Relaxed point defects in Ge2SeTe (R3m)

Each is one defect in a periodic cell, named by the atoms that it adds and removes. Nearby atoms may have rearranged, and its site needn't be the most stable one. Unless it was free, the lattice is the bulk crystal's, which may come from another functional.

One Se vacancy (Ge24Se11Te12, charge +2), loosely relaxed in r2SCAN+rVV10:
47
Lattice="-8.0966 2.3373 -7.0538 -2.0242 -8.1805 -7.0538 -10.1208 1.1686 7.0538" pbc="T T T"
Ge -10.151 -3.248 -10.49
Se -8.059 -2.253 -9.152
Se -12.091 -2.247 -9.166
Se -5.978 -5.848 -9.144
Ge -16.251 -4.686 -7.097
Ge -4.105 -4.727 -7.052
Ge -6.147 -1.221 -7.07
Ge -12.124 -4.688 -7.022
Ge -8.201 -4.743 -6.995
Ge -14.218 -1.209 -7.045
Ge -10.121 -1.208 -6.974
Ge -8.132 2.303 -7.023
Te -18.163 -3.487 -5.572
Te -6.122 -3.546 -5.563
Te -4.023 -6.996 -5.502
Te -14.121 -3.513 -5.544
Te -8.067 -0.003 -5.513
Te -8.08 -7.01 -5.433
Te -10.108 -3.49 -5.412
Te -12.097 0.027 -5.441
Ge -5.829 1.004 -3.417
Ge -10.313 1.063 -3.438
Ge -14.134 -5.891 -3.318
Ge -6.098 -5.912 -3.33
Ge -10.132 -5.848 -3.298
Ge -16.235 -2.361 -3.334
Ge -12.229 -2.404 -3.322
Ge -8.159 -2.33 -3.308
Ge -4.011 -2.33 -3.329
Ge -14.254 1.118 -3.314
Se -10.159 -1.116 -2.089
Se -5.941 -1.147 -2.084
Se -12.11 2.296 -2.1
Se -12.093 -4.658 -2.046
Se -8.051 -4.647 -2.039
Se -14.175 -1.168 -2.044
Se -1.959 -1.125 -2.036
Se -16.151 2.379 -2.045
Ge -10.134 -3.577 -0.042
Ge -12.138 -0.017 0.035
Ge -8.101 0.01 0.008
Ge -4.083 0.003 0.071
Te -8.078 -2.3 1.502
Te -12.119 -2.402 1.562
Te -14.216 1.204 1.556
Te -10.103 1.158 1.552
Ge -10.13 -1.115 3.737

One Se vacancy (Ge24Se11Te12, charge -2), loosely relaxed in r2SCAN+rVV10:
47
Lattice="-8.0966 2.3373 -7.0538 -2.0242 -8.1805 -7.0538 -10.1208 1.1686 7.0538" pbc="T T T"
Se -6.051 -5.715 -9.177
Se -7.98 -2.221 -9.183
Se -12.225 -2.173 -9.044
Ge -10.133 -6.295 -8.688
Ge -12.008 -4.777 -7.204
Ge -8.299 -4.78 -7.218
Ge -4.097 -4.644 -7.074
Ge -6.181 -1.17 -7.135
Ge -10.172 -1.147 -7.14
Ge -16.236 -4.598 -7.048
Te -6.062 -3.45 -5.574
Te -14.118 -3.427 -5.622
Te -10.104 -3.449 -5.608
Te -12.083 0.061 -5.568
Te -8.087 0.066 -5.56
Te -8.017 -6.93 -5.513
Te -3.978 -6.916 -5.509
Te -18.244 -3.4 -5.504
Ge -14.245 -5.804 -3.387
Ge -10.164 -5.81 -3.374
Ge -4.144 -2.351 -3.387
Ge -16.215 -2.262 -3.365
Ge -12.147 -2.302 -3.404
Ge -8.103 -2.311 -3.393
Ge -6.097 -5.731 -3.313
Ge -14.158 1.23 -3.342
Ge -6.241 1.196 -3.256
Ge -10.065 1.203 -3.223
Se -12.105 -4.581 -2.132
Se -8.069 -4.576 -2.105
Se -14.073 -1.07 -2.102
Se -10.085 -1.135 -2.118
Se -6.084 -1.115 -2.122
Se -1.979 -1.052 -2.125
Se -16.138 2.441 -2.078
Se -12.129 2.437 -2.077
Ge -5.929 -3.538 -0.168
Ge -12.162 -6.972 -0.02
Ge -10.173 -3.449 -0.033
Ge -12.225 -0.002 -0.033
Ge -3.943 0.038 -0.01
Ge -8.11 0.143 0.21
Te -12.134 -2.301 1.514
Te -8.088 -2.263 1.483
Te -14.163 1.252 1.47
Te -10.138 1.266 1.565
Ge -10.063 -1.206 3.679

One Se vacancy (Ge24Se11Te12, charge -3, atomic moments summing to 0.6 μB), loosely relaxed in r2SCAN+rVV10:
47
Lattice="-8.0966 2.3373 -7.0538 -2.0242 -8.1805 -7.0538 -10.1208 1.1686 7.0538" pbc="T T T"
Se -6.031 -5.741 -9.166
Se -7.977 -2.238 -9.129
Se -12.228 -2.187 -9.023
Ge -10.117 -6.028 -8.829
Ge -8.321 -4.761 -7.266
Ge -12.035 -4.764 -7.213
Ge -2.049 -8.16 -7.068
Ge -4.11 -4.654 -7.062
Ge -10.196 -1.151 -7.148
Ge -6.177 -1.184 -7.122
Ge -16.226 -4.619 -7.028
Te -10.102 -3.453 -5.618
Te -6.052 -3.453 -5.553
Te -14.111 -3.448 -5.583
Te -8.082 0.049 -5.555
Te -12.09 0.063 -5.557
Te -8.034 -6.937 -5.548
Te -3.98 -6.937 -5.499
Te -18.24 -3.444 -5.474
Ge -14.244 -5.803 -3.387
Ge -10.17 -5.831 -3.392
Ge -4.152 -2.371 -3.352
Ge -12.152 -2.305 -3.389
Ge -8.107 -2.317 -3.371
Ge -16.221 -2.236 -3.384
Ge -14.199 1.226 -3.381
Ge -6.089 -5.739 -3.322
Ge -6.239 1.232 -3.264
Ge -10.056 1.241 -3.23
Se -12.08 -4.587 -2.122
Se -8.058 -4.595 -2.11
Se -14.058 -1.089 -2.1
Se -10.066 -1.128 -2.089
Se -6.091 -1.137 -2.083
Se -1.961 -1.077 -2.106
Se -16.138 2.439 -2.085
Se -12.114 2.439 -2.085
Ge -5.992 -3.516 -0.105
Ge -10.137 -3.463 0.02
Ge -12.206 -0.003 -0.021
Ge -3.982 0.044 -0.011
Ge -8.118 0.211 -0.035
Te -12.122 -2.31 1.53
Te -8.074 -2.278 1.545
Te -14.145 1.23 1.488
Te -10.108 1.242 1.527
Ge -10.087 -1.233 3.69

One Te vacancy (Ge24Se12Te11, charge +2), relaxed in r2SCAN+rVV10:
47
Lattice="-8.0966 2.3373 -7.0538 -2.0242 -8.1805 -7.0538 -10.1208 1.1686 7.0538" pbc="T T T"
Ge -10.129 -3.454 -10.35
Se -10.092 -5.844 -9.064
Se -12.041 -2.27 -9.113
Se -5.995 -5.821 -9.03
Se -8.054 -2.254 -9.004
Ge -16.039 -4.805 -7.238
Ge -12.171 -4.722 -6.999
Ge -8.13 -4.69 -7.006
Ge -4.079 -4.75 -7.016
Ge -14.201 -1.186 -7.017
Ge -10.193 -1.216 -7.03
Ge -6.152 -1.161 -7.006
Te -3.988 -7.055 -5.5
Te -8.077 -6.982 -5.491
Te -14.181 -3.517 -5.526
Te -10.095 -3.498 -5.497
Te -6.032 -3.48 -5.493
Te -12.153 0.002 -5.501
Te -8.124 0.074 -5.502
Ge -10.182 -5.881 -3.358
Ge -6.147 -5.818 -3.392
Ge -12.219 -2.378 -3.374
Ge -8.091 -2.419 -3.403
Ge -14.261 1.112 -3.395
Ge -14.221 -5.807 -3.305
Ge -16.238 -2.363 -3.275
Ge -4.047 -2.329 -3.32
Ge -6.057 1.15 -3.331
Ge -10.089 1.162 -3.191
Se -12.125 -4.611 -2.094
Se -8.036 -4.626 -2.146
Se -14.208 -1.185 -2.11
Se -5.984 -1.081 -2.071
Se -16.154 2.328 -2.106
Se -10.065 -1.316 -1.979
Se -1.879 -1.072 -1.959
Se -12.25 2.456 -1.984
Ge -10.146 -3.334 -0.209
Ge -0.162 -0.093 -0.129
Ge -8.136 0.004 0.049
Ge -4.115 -0.035 0.034
Ge -12.181 -0.046 0.06
Te -12.097 -2.351 1.491
Te -8.12 -2.341 1.521
Te -14.136 1.214 1.5
Te -10.105 1.179 1.566
Ge -10.106 -1.222 3.754

One Te vacancy (Ge24Se12Te11, charge -2), loosely relaxed in r2SCAN+rVV10:
47
Lattice="-8.0966 2.3373 -7.0538 -2.0242 -8.1805 -7.0538 -10.1208 1.1686 7.0538" pbc="T T T"
Ge -9.398 -5.471 -12.766
Ge -10.07 -3.517 -10.438
Se -6.135 -5.805 -9.251
Se -12.115 -2.243 -9.211
Se -8.08 -2.268 -9.148
Se -10.123 -5.814 -9.05
Ge -12.224 -4.708 -7.128
Ge -8.158 -4.716 -7.1
Ge -10.217 -1.202 -7.144
Ge -6.136 -1.17 -7.043
Ge -16.439 -4.35 -6.942
Ge -17.886 -2.539 -5.718
Te -8.079 -6.997 -5.597
Te -3.938 -7.03 -5.564
Te -14.155 -3.452 -5.595
Te -10.145 -3.497 -5.601
Te -6.076 -3.481 -5.56
Te -12.136 0.049 -5.582
Te -8.157 -0.008 -5.584
Ge -16.377 -2.426 -3.455
Ge -3.926 -2.317 -3.531
Ge -10.164 -5.857 -3.42
Ge -14.136 -5.834 -3.407
Ge -6.137 -5.846 -3.397
Ge -12.2 -2.4 -3.352
Ge -8.103 -2.27 -3.378
Ge -14.284 1.097 -3.405
Ge -6.159 1.251 -3.414
Ge -10.184 1.146 -3.335
Se -12.104 -4.652 -2.115
Se -8.097 -4.668 -2.111
Se -14.134 -1.154 -2.111
Se -10.085 -1.162 -2.073
Se -6.124 -1.062 -2.089
Se -1.962 -1.087 -2.124
Se -16.179 2.4 -2.132
Se -12.131 2.412 -2.132
Ge -6.116 -3.474 -0.05
Ge -8.168 -0.095 -0.115
Ge -4.045 -0.022 -0.084
Ge -14.124 -3.477 0.046
Ge -12.315 0.007 -0.017
Te -8.111 -2.366 1.465
Te -12.142 -2.271 1.521
Te -10.158 1.183 1.451
Te -14.273 1.292 1.514
Ge -10.12 -1.128 3.68

One Te vacancy (Ge24Se12Te11, charge -1, atomic moments summing to 0.6 μB), loosely relaxed in r2SCAN+rVV10:
47
Lattice="-8.0966 2.3373 -7.0538 -2.0242 -8.1805 -7.0538 -10.1208 1.1686 7.0538" pbc="T T T"
Ge -9.417 -5.503 -12.843
Ge -10.093 -3.513 -10.424
Se -6.121 -5.796 -9.203
Se -12.098 -2.246 -9.202
Se -10.14 -5.826 -9.055
Se -8.092 -2.266 -9.116
Ge -12.227 -4.702 -7.136
Ge -8.158 -4.703 -7.085
Ge -10.234 -1.19 -7.134
Ge -16.426 -4.349 -6.996
Ge -6.136 -1.158 -7.044
Ge -17.816 -2.504 -5.656
Te -8.067 -7.013 -5.605
Te -3.925 -7.04 -5.594
Te -14.155 -3.456 -5.609
Te -10.146 -3.484 -5.591
Te -6.078 -3.483 -5.579
Te -12.143 0.048 -5.576
Te -8.146 0.007 -5.562
Ge -3.904 -2.312 -3.526
Ge -10.175 -5.851 -3.433
Ge -14.153 -5.829 -3.405
Ge -6.136 -5.845 -3.389
Ge -16.387 -2.393 -3.353
Ge -12.205 -2.408 -3.368
Ge -8.112 -2.262 -3.366
Ge -14.299 1.119 -3.4
Ge -6.179 1.253 -3.374
Ge -10.191 1.151 -3.329
Se -12.11 -4.656 -2.134
Se -8.09 -4.679 -2.109
Se -14.176 -1.18 -2.123
Se -10.09 -1.155 -2.077
Se -1.946 -1.095 -2.134
Se -6.088 -1.04 -2.12
Se -16.206 2.404 -2.148
Se -12.151 2.416 -2.101
Ge -8.18 -0.078 -0.114
Ge -4.046 -0.028 -0.089
Ge -14.137 -3.489 0.023
Ge -6.111 -3.468 -0.036
Ge -12.292 -0.032 -0.031
Te -10.162 1.174 1.438
Te -8.097 -2.356 1.473
Te -12.129 -2.33 1.51
Te -14.23 1.278 1.465
Ge -10.128 -1.135 3.67

One Ge vacancy (Ge23Se12Te12, charge -2), relaxed in r2SCAN+rVV10:
47
Lattice="-8.0966 2.3373 -7.0538 -2.0242 -8.1805 -7.0538 -10.1208 1.1686 7.0538" pbc="T T T"
Ge -10.146 -3.535 -10.418
Se -10.061 -5.806 -9.153
Se -6.042 -5.811 -9.135
Se -12.058 -2.304 -9.132
Se -8.058 -2.316 -9.114
Ge -16.256 -4.719 -7.092
Ge -8.143 2.29 -7.063
Ge -12.177 -4.707 -7.023
Ge -8.127 -4.69 -7.015
Ge -10.172 -1.224 -7.033
Te -18.198 -3.496 -5.551
Te -8.102 -7.001 -5.496
Te -4.015 -7.005 -5.524
Te -14.147 -3.495 -5.526
Te -10.106 -3.525 -5.483
Te -6.059 -3.49 -5.481
Te -12.132 0.008 -5.537
Te -8.078 0.021 -5.526
Ge -4.084 -2.372 -3.363
Ge -6.122 1.137 -3.367
Ge -14.164 -5.793 -3.287
Ge -6.143 -5.782 -3.313
Ge -16.235 -2.357 -3.328
Ge -12.213 -2.399 -3.271
Ge -8.068 -2.441 -3.318
Ge -14.264 1.145 -3.273
Ge -10.19 1.136 -3.347
Se -10.06 -1.153 -2.077
Se -6.011 -1.114 -2.068
Se -1.953 -1.121 -2.075
Se -12.119 2.391 -2.076
Se -12.219 -4.557 -1.957
Se -7.99 -4.619 -2.023
Se -14.203 -1.159 -2.008
Se -16.143 2.255 -1.937
Ge -6.167 -3.564 -0.059
Ge -14.127 -3.548 -0.056
Ge -16.2 0.059 -0.077
Ge -10.194 -3.55 -0.043
Ge -12.082 0.026 0.04
Ge -8.126 -0.027 0.021
Ge -4.106 -0.025 0.016
Te -12.104 -2.313 1.524
Te -8.08 -2.336 1.515
Te -14.126 1.192 1.515
Te -10.047 1.208 1.586
Ge -10.077 -1.169 3.79

One interstitial Se atom (Ge24Se13Te12, charge -2), loosely relaxed in r2SCAN+rVV10:
49
Lattice="-8.0966 2.3373 -7.0538 -2.0242 -8.1805 -7.0538 -10.1208 1.1686 7.0538" pbc="T T T"
Ge -10.096 -3.56 -10.434
Se -10.059 -5.783 -9.168
Se -6.112 -5.877 -9.121
Se -8.115 -2.366 -9.118
Se -12.013 -2.677 -9.001
Ge -16.227 -4.54 -7.471
Ge -7.984 -4.628 -7.102
Ge -12.158 -4.704 -7.016
Ge -20.108 -4.575 -7.017
Ge -14.228 -1.2 -6.948
Ge -10.113 -1.171 -6.919
Te -17.945 -3.372 -5.641
Te -5.924 -3.405 -5.599
Te -8.04 -6.947 -5.515
Te -3.962 -6.919 -5.541
Te -14.097 -3.498 -5.52
Te -10.026 -3.51 -5.538
Te -7.962 0.054 -5.548
Te -12.086 0.023 -5.355
Se -3.286 -1.894 -3.869
Ge -10.146 -5.861 -3.487
Ge -5.967 -5.861 -3.408
Ge -12.142 -2.385 -3.387
Ge -8.069 -2.229 -3.435
Ge -14.218 1.217 -3.38
Ge -10.114 1.172 -3.412
Ge -6.136 1.23 -3.389
Ge -16.262 -2.37 -3.328
Se -7.843 -4.522 -2.197
Se -10.011 -1.084 -2.158
Se -11.924 -4.659 -2.11
Se -14.049 -1.103 -2.123
Se -12.022 2.395 -2.14
Se -16.066 2.507 -2.119
Se -6.327 -0.871 -1.979
Ge -4.148 -2.37 -1.663
Se -1.659 -0.948 -1.358
Ge -10.036 -3.636 -0.418
Ge -12.138 0.012 -0.307
Ge -14.183 -3.528 -0.155
Ge -16.218 0.009 -0.15
Ge -8.146 -0.025 0.068
Ge -4.047 0.011 0.135
Te -11.935 -2.426 1.02
Te -14.122 1.4 1.022
Te -8.056 -2.3 1.567
Te -10.162 1.136 1.699
Ge -10.892 -1.164 3.723
Ge -12.536 1.689 3.728

One interstitial Te atom (Ge24Se12Te13, charge -2), relaxed in r2SCAN+rVV10:
49
Lattice="-8.0966 2.3373 -7.0538 -2.0242 -8.1805 -7.0538 -10.1208 1.1686 7.0538" pbc="T T T"
Ge -10.094 -3.687 -10.488
Se -10.094 -5.858 -9.191
Se -6.198 -5.82 -9.06
Se -8.173 -2.426 -9.128
Se -11.94 -2.979 -8.965
Ge -16.277 -4.656 -7.404
Ge -4.149 -4.77 -7.191
Ge -8.124 -4.701 -7.095
Ge -10.208 -1.175 -7.005
Ge -20.105 -4.616 -6.937
Ge -12.246 -4.772 -6.823
Ge -14.295 -1.196 -6.711
Te -6.052 -3.495 -5.696
Te -17.955 -3.417 -5.594
Te -8.057 -6.991 -5.469
Te -4.049 -7.009 -5.526
Te -10.089 -3.488 -5.501
Te -8.051 -0.028 -5.546
Te -14.197 -3.572 -5.37
Te -12.129 0.007 -5.366
Ge -3.008 -1.473 -3.54
Ge -10.066 -5.825 -3.362
Ge -10.197 1.116 -3.383
Ge -6.171 1.173 -3.389
Ge -6.012 -5.99 -3.336
Ge -12.181 -2.452 -3.342
Ge -16.287 -2.363 -3.272
Ge -8.222 -2.267 -3.337
Ge -14.284 1.167 -3.33
Ge -14.445 -6.111 -3.043
Te -4.861 -2.759 -2.276
Se -7.959 -4.638 -2.118
Se -14.074 -1.15 -2.077
Se -10.128 -1.135 -2.091
Se -12.09 2.31 -2.065
Se -11.874 -4.646 -1.98
Se -16.089 2.515 -2.024
Se -6.608 -0.732 -1.838
Se -1.677 -0.966 -1.375
Ge -10.101 -3.602 -0.286
Ge -16.285 -0.059 -0.19
Ge -12.181 -0.064 -0.2
Ge -4.085 -0.092 0.062
Ge -8.261 -0.003 0.303
Te -14.208 1.215 1.119
Te -12.085 -2.454 1.182
Te -8.196 -2.295 1.771
Te -10.269 1.112 1.844
Ge -10.762 -1.283 3.736

One interstitial Te atom (Ge24Se12Te13, charge -1, atomic moments summing to 0.6 μB), loosely relaxed in r2SCAN+rVV10:
49
Lattice="-8.0966 2.3373 -7.0538 -2.0242 -8.1805 -7.0538 -10.1208 1.1686 7.0538" pbc="T T T"
Ge -10.044 -5.796 -14
Ge -10.114 -3.626 -10.476
Se -10.109 -5.814 -9.193
Se -6.119 -5.831 -9.094
Se -8.117 -2.387 -9.092
Se -11.953 -2.918 -8.959
Ge -16.267 -4.65 -7.307
Ge -4.16 -4.789 -7.162
Ge -6.184 -1.223 -7.159
Ge -8.105 -4.714 -7.082
Ge -10.206 -1.197 -6.993
Ge -12.236 -4.775 -6.874
Ge -14.266 -1.193 -6.788
Te -6.053 -3.509 -5.645
Te -18.053 -3.428 -5.607
Te -8.079 -7.01 -5.478
Te -4.069 -7.027 -5.514
Te -10.104 -3.521 -5.496
Te -8.083 -0.017 -5.523
Te -14.198 -3.562 -5.416
Te -12.15 -0.018 -5.371
Ge -2.853 -1.671 -3.688
Ge -10.129 -5.861 -3.364
Ge -6.173 1.231 -3.414
Ge -6.057 -5.943 -3.303
Ge -16.26 -2.384 -3.277
Ge -12.216 -2.429 -3.332
Ge -8.23 -2.255 -3.323
Ge -14.26 1.146 -3.324
Ge -10.204 1.144 -3.348
Ge -14.263 -6.027 -3.106
Te -4.845 -2.735 -2.319
Se -8.053 -4.651 -2.098
Se -14.125 -1.155 -2.065
Se -10.172 -1.142 -2.072
Se -12.012 -4.679 -2.018
Se -12.144 2.312 -2.04
Se -16.144 2.437 -2.032
Se -6.569 -0.694 -1.893
Se -1.712 -0.993 -1.49
Ge -10.095 -3.572 -0.242
Ge -12.212 -0.037 -0.154
Ge -4.105 -0.123 0.055
Ge -8.243 -0.001 0.233
Te -12.145 -2.453 1.213
Te -14.252 1.213 1.242
Te -8.196 -2.302 1.697
Te -10.248 1.113 1.771
Ge -10.323 -1.218 3.906

One interstitial Ge atom (Ge25Se12Te12, charge +4), loosely relaxed in r2SCAN+rVV10:
49
Lattice="-8.0966 2.3373 -7.0538 -2.0242 -8.1805 -7.0538 -10.1208 1.1686 7.0538" pbc="T T T"
Ge -10.07 -5.829 -14.019
Ge -10.056 -3.504 -10.425
Se -10.013 -5.768 -9.154
Se -5.944 -5.734 -9.136
Se -12.115 -2.538 -9.11
Se -7.94 -2.259 -9.111
Ge -12.168 -4.684 -7.083
Ge -8.243 -4.746 -7.079
Ge -10.155 -1.2 -7.052
Ge -6.119 -1.201 -7.083
Ge -16.119 -4.507 -7.046
Ge -14.122 -1.132 -7.034
Te -6.092 -3.53 -5.578
Te -14.077 -3.437 -5.559
Te -8.098 -6.994 -5.529
Te -4.013 -6.983 -5.528
Te -10.117 -3.49 -5.526
Te -18.119 -3.44 -5.477
Te -12.09 0.039 -5.534
Te -8.068 0.013 -5.529
Ge -3.037 -1.786 -3.88
Ge -14.049 -5.6 -3.384
Ge -10.083 1.178 -3.367
Ge -6.045 1.269 -3.371
Ge -6.133 -6.038 -3.341
Ge -10.175 -5.877 -3.315
Ge -16.163 -2.311 -3.317
Ge -12.153 -2.279 -3.338
Ge -8.276 -2.325 -3.325
Ge -14.136 1.139 -3.331
Ge -5.038 -2.89 -3.124
Se -12.082 -4.538 -2.061
Se -10.104 -1.087 -2.065
Se -6.201 -1.001 -2.064
Se -1.629 -0.923 -2.136
Se -8.121 -4.702 -2.027
Se -14.062 -1.088 -2.042
Se -16.06 2.344 -2.043
Se -12.074 2.308 -2.04
Ge -14.194 -3.55 -0.057
Ge -12.102 0.017 -0.08
Ge -9.918 -3.545 -0.019
Ge -8.125 -0.023 -0.027
Ge -4.109 -0.001 0.014
Te -12.073 -2.321 1.45
Te -7.997 -2.295 1.506
Te -14.103 1.197 1.461
Te -10.059 1.212 1.473
Ge -9.855 -1.185 3.695

One interstitial Ge atom (Ge25Se12Te12, charge +2), loosely relaxed in r2SCAN+rVV10:
49
Lattice="-8.0966 2.3373 -7.0538 -2.0242 -8.1805 -7.0538 -10.1208 1.1686 7.0538" pbc="T T T"
Ge -9.949 -3.572 -10.413
Se -10.059 -5.751 -9.094
Se -5.972 -5.74 -9.139
Se -11.721 -2.447 -9.066
Se -7.943 -2.247 -9.099
Ge -16.211 -4.788 -7.052
Ge -12.21 -4.758 -7.079
Ge -4.098 -4.76 -7.102
Ge -10.088 -1.227 -7.075
Ge -8.111 -4.736 -7.05
Ge -6.147 -1.174 -7.05
Ge -8.156 2.292 -6.967
Ge -14.129 -1.148 -6.897
Te -18.157 -3.515 -5.603
Te -14.146 -3.474 -5.557
Te -6.048 -3.492 -5.629
Te -8.108 -6.981 -5.452
Te -10.121 -3.546 -5.548
Te -12.079 0.038 -5.541
Te -4.006 -6.936 -5.419
Te -8.053 0.004 -5.439
Ge -10.375 -5.969 -3.371
Ge -6.286 -5.958 -3.376
Ge -14.214 -5.911 -3.354
Ge -8.483 -2.543 -3.411
Ge -14.224 1.128 -3.367
Ge -3.578 -2.613 -3.343
Ge -12.247 -2.389 -3.345
Ge -16.168 -2.326 -3.34
Ge -10.111 1.169 -3.34
Ge -6.08 1.269 -3.337
Ge -5.989 -2.968 -2.445
Se -8.418 -4.807 -2.135
Se -12.204 -4.646 -2.058
Se -14.122 -1.116 -2.086
Se -10.114 -1.134 -2.1
Se -16.183 2.339 -2.057
Se -12.151 2.349 -2.123
Se -1.892 -1.185 -2.036
Se -6.124 -0.613 -1.699
Ge -10.12 -3.64 -0.087
Ge -12.232 -0.025 0.021
Ge -8.194 -0.048 -0.032
Ge -4.08 0.057 0.045
Te -12.147 -2.331 1.495
Te -8.08 -2.342 1.465
Te -14.182 1.13 1.556
Te -10.205 1.196 1.551
Ge -10.059 -1.194 3.732

One interstitial Ge atom (Ge25Se12Te12, charge +1, atomic moments summing to 0.6 μB), loosely relaxed in r2SCAN+rVV10:
49
Lattice="-8.0966 2.3373 -7.0538 -2.0242 -8.1805 -7.0538 -10.1208 1.1686 7.0538" pbc="T T T"
Ge -9.978 -3.55 -10.455
Se -5.97 -5.718 -9.167
Se -10.077 -5.735 -9.144
Se -11.781 -2.475 -9.117
Se -7.973 -2.264 -9.104
Ge -16.22 -4.777 -7.102
Ge -4.064 -4.773 -7.078
Ge -12.197 -4.745 -7.085
Ge -8.099 -4.744 -7.06
Ge -10.09 -1.256 -7.097
Ge -6.138 -1.199 -7.034
Ge -8.145 2.259 -6.982
Ge -14.146 -1.119 -6.862
Te -10.121 -3.566 -5.575
Te -18.147 -3.513 -5.64
Te -14.156 -3.48 -5.577
Te -6.035 -3.524 -5.606
Te -12.066 0.035 -5.541
Te -8.091 -6.98 -5.441
Te -3.966 -6.98 -5.425
Te -8.05 -0.034 -5.445
Ge -10.338 -6.016 -3.361
Ge -6.291 -5.939 -3.367
Ge -8.392 -2.624 -3.359
Ge -16.172 -2.319 -3.353
Ge -14.205 1.101 -3.371
Ge -6.084 1.332 -3.402
Ge -14.206 -5.915 -3.343
Ge -3.707 -2.615 -3.334
Ge -12.199 -2.387 -3.344
Ge -10.119 1.167 -3.328
Ge -6.032 -2.755 -2.304
Se -8.373 -4.906 -2.113
Se -12.183 -4.65 -2.064
Se -10.065 -1.169 -2.073
Se -14.101 -1.145 -2.094
Se -16.174 2.276 -2.068
Se -12.141 2.329 -2.114
Se -1.948 -1.176 -2.016
Se -6.131 -0.442 -1.648
Ge -10.166 -3.578 -0.106
Ge -12.213 -0.029 -0.011
Ge -8.224 -0.019 -0.001
Ge -4.053 0.064 0.061
Te -12.118 -2.348 1.465
Te -8.097 -2.32 1.49
Te -14.175 1.128 1.533
Te -10.238 1.208 1.558
Ge -10.122 -1.199 3.749

Se in place of one Ge atom (Ge23Se13Te12, charge +2), relaxed in r2SCAN+rVV10:
48
Lattice="-8.0966 2.3373 -7.0538 -2.0242 -8.1805 -7.0538 -10.1208 1.1686 7.0538" pbc="T T T"
Ge -10.146 -3.561 -10.359
Se -6.084 -5.837 -9.197
Se -8.074 -2.313 -9.155
Se -10.098 -5.829 -9.085
Se -12.082 -2.302 -9.141
Ge -8.135 -4.7 -7.051
Ge -10.234 -1.218 -7.079
Ge -16.223 -4.694 -7.024
Ge -12.176 -4.705 -7.019
Ge -14.216 -1.195 -7.031
Se -8.217 2.279 -6.68
Te -6.035 -3.49 -5.613
Te -8.073 -6.999 -5.529
Te -14.15 -3.481 -5.509
Te -10.1 -3.491 -5.525
Te -8.097 -0.094 -5.463
Te -12.148 -0.002 -5.523
Te -4.088 -6.947 -5.446
Te -18.056 -3.415 -5.351
Ge -4.049 -2.329 -3.352
Ge -14.2 -5.884 -3.35
Ge -10.178 -5.874 -3.331
Ge -6.08 -5.875 -3.327
Ge -16.234 -2.353 -3.329
Ge -12.144 -2.386 -3.312
Ge -8.108 -2.316 -3.337
Ge -14.209 1.191 -3.307
Ge -10.135 1.168 -3.313
Ge -6.143 1.158 -3.328
Se -7.998 -4.614 -2.161
Se -12.083 -4.65 -2.058
Se -2.034 -1.169 -2.109
Se -10.033 -1.133 -2.09
Se -6.013 -1.114 -2.078
Se -16.154 2.388 -2.054
Se -12.094 2.403 -2.065
Se -14.097 -1.121 -2.034
Ge -14.18 -3.476 -0.059
Ge -16.186 -0.036 -0.052
Ge -10.145 -3.535 0.031
Ge -4.138 -0.074 -0.02
Ge -12.175 -0.02 -0.011
Ge -8.137 -0.023 0.041
Te -12.133 -2.322 1.495
Te -8.069 -2.33 1.548
Te -14.144 1.177 1.508
Te -10.109 1.177 1.547
Ge -10.149 -1.165 3.718

Se in place of one Ge atom (Ge23Se13Te12, charge +1, atomic moments summing to 0.7 μB), loosely relaxed in r2SCAN+rVV10:
48
Lattice="-8.0966 2.3373 -7.0538 -2.0242 -8.1805 -7.0538 -10.1208 1.1686 7.0538" pbc="T T T"
Ge -10.144 -3.548 -10.369
Se -6.026 -5.821 -9.16
Se -10.081 -5.813 -9.102
Se -12.075 -2.296 -9.115
Se -8.055 -2.293 -9.145
Ge -8.142 -4.707 -7.062
Ge -10.212 -1.22 -7.077
Ge -16.235 -4.673 -7.011
Ge -12.18 -4.706 -7.012
Ge -14.217 -1.201 -7.013
Se -8.309 2.236 -6.67
Te -6.03 -3.486 -5.617
Te -8.064 -6.997 -5.531
Te -4.125 -6.927 -5.463
Te -14.128 -3.493 -5.491
Te -10.096 -3.489 -5.523
Te -12.13 0.012 -5.532
Te -8.077 -0.131 -5.449
Te -18.024 -3.398 -5.343
Ge -14.21 -5.887 -3.36
Ge -4.07 -2.35 -3.359
Ge -10.182 -5.879 -3.34
Ge -6.073 -5.884 -3.312
Ge -16.248 -2.364 -3.34
Ge -12.156 -2.395 -3.328
Ge -8.125 -2.304 -3.324
Ge -14.221 1.183 -3.319
Ge -10.142 1.167 -3.313
Ge -6.129 1.159 -3.323
Se -7.98 -4.608 -2.153
Se -2.056 -1.184 -2.151
Se -12.089 -4.661 -2.073
Se -10.037 -1.115 -2.08
Se -6.01 -1.117 -2.062
Se -16.167 2.384 -2.066
Se -12.083 2.394 -2.057
Se -14.067 -1.107 -2.04
Ge -14.198 -3.486 -0.065
Ge -10.138 -3.552 0.043
Ge -4.133 -0.056 -0.032
Ge -16.202 -0.035 -0.05
Ge -12.184 -0.023 -0.017
Ge -8.135 -0.021 0.04
Te -12.123 -2.318 1.492
Te -14.145 1.183 1.501
Te -10.095 1.18 1.549
Te -8.068 -2.305 1.561
Ge -10.166 -1.18 3.695
